Relaxed crystal structures

KHSeO3 (P-1), relaxed in r2SCAN:
{"group": "P-1", "cell": {"a": 4.998, "b": 5.724, "c": 6.694, "alpha": 109.56, "beta": 107.2, "gamma": 91.26}, "sites": [["K", "2i", 0.1404, 0.3604, 0.2755], ["H", "2i", 0.2394, 0.8988, 0.4523], ["Se", "2i", 0.4442, 0.1765, 0.8253], ["O", "2i", 0.2222, 0.8467, 0.1797], ["O", "2i", 0.263, 0.8877, 0.6023], ["O", "2i", 0.3448, 0.3957, 0.718]]}

KPH2 (P21/m), relaxed in r2SCAN:
{"group": "P2_1/m", "cell": {"a": 5.372, "b": 4.344, "c": 6.971, "beta": 95.5}, "sites": [["K", "2e", 0.2466, 0.25, 0.2644], ["P", "2e", 0.2458, 0.25, 0.7425], ["H", "4f", 0.2915, 0.0128, 0.8828]]}

KSeH (P21/m), relaxed in r2SCAN:
{"group": "P2_1/m", "cell": {"a": 4.478, "b": 5.156, "c": 6.827, "beta": 101.33}, "sites": [["K", "2e", 0.2478, 0.25, 0.2558], ["Se", "2e", 0.2447, 0.25, 0.7502], ["H", "2e", 0.5381, 0.25, 0.8918]]}
